Relaxed surfaces of Sc3B4 (R-3m)

Miller indices refer to the conventional cell with roughly a = 3.1 Å, c = 29.2 Å. A slab's termination, or an adsorbate's site, needn't be the most stable one. Unless it was free, the lattice is the bulk crystal's, which may come from another functional.

A (0001) slab with Sc beyond the crystal's formula (4 B and 4 Sc atoms), relaxed in r2SCAN+rVV10:
8
Lattice="3.156 0 0 -1.578 2.7332 0 0 0 24.7349" pbc="T T F"
Sc 0 0 7.478
B 1.578 0.911 9.193
B 0 1.822 9.209
Sc 0 0 10.924
Sc 0 1.822 13.811
B 0 0 15.526
B 1.578 0.911 15.542
Sc 0 1.822 17.257

A (0001) slab (8 B and 6 Sc atoms), relaxed in r2SCAN+rVV10:
14
Lattice="3.156 0 0 -1.578 2.7332 0 0 0 31.6887" pbc="T T F"
Sc 0 0 7.446
B 1.578 0.911 9.153
B 0 1.822 9.154
Sc 0 0 10.926
B 1.578 0.911 12.689
B 0 1.822 12.706
Sc 0 0 14.401
Sc 0 1.822 17.288
B 0 0 18.982
B 1.578 0.911 19
Sc 0 1.822 20.763
B 0 0 22.534
B 1.578 0.911 22.535
Sc 0 1.822 24.242

A (0001) slab with Sc6 beyond the crystal's formula (8 B and 12 Sc atoms), relaxed in r2SCAN+rVV10:
20
Lattice="3.156 0 0 0 5.4664 0 0 0 31.6887" pbc="T T F"
Sc 1.886 0.915 8.192
Sc 0.308 3.648 8.192
Sc 0.313 -0.001 10.954
Sc 1.891 2.733 10.954
B 1.891 0.91 12.665
B 0.313 1.822 12.713
B 0.313 3.644 12.665
B 1.891 4.555 12.713
Sc 1.892 2.732 14.411
Sc 0.314 5.465 14.411
Sc 0.318 1.823 17.277
Sc 1.896 4.557 17.277
B 0.319 0 18.976
B 1.896 0.912 19.023
B 1.897 2.734 18.976
B 0.318 3.645 19.023
Sc 0.318 1.823 20.735
Sc 1.896 4.556 20.735
Sc 1.901 0.908 23.497
Sc 0.323 3.641 23.497
